Relaxed crystal structures

Zr7C3O6 (P-31m), relaxed in r2SCAN:
{"group": "P-31m", "cell": {"a": 5.637, "c": 7.846}, "sites": [["Zr", "1a", 0, 0, 0], ["Zr", "6k", 0.6603, 0, 0.3338], ["O", "6k", 0.2989, 0, 0.1695], ["C", "1b", 0, 0, 0.5], ["C", "2d", "1/3", "2/3", 0.5]]}
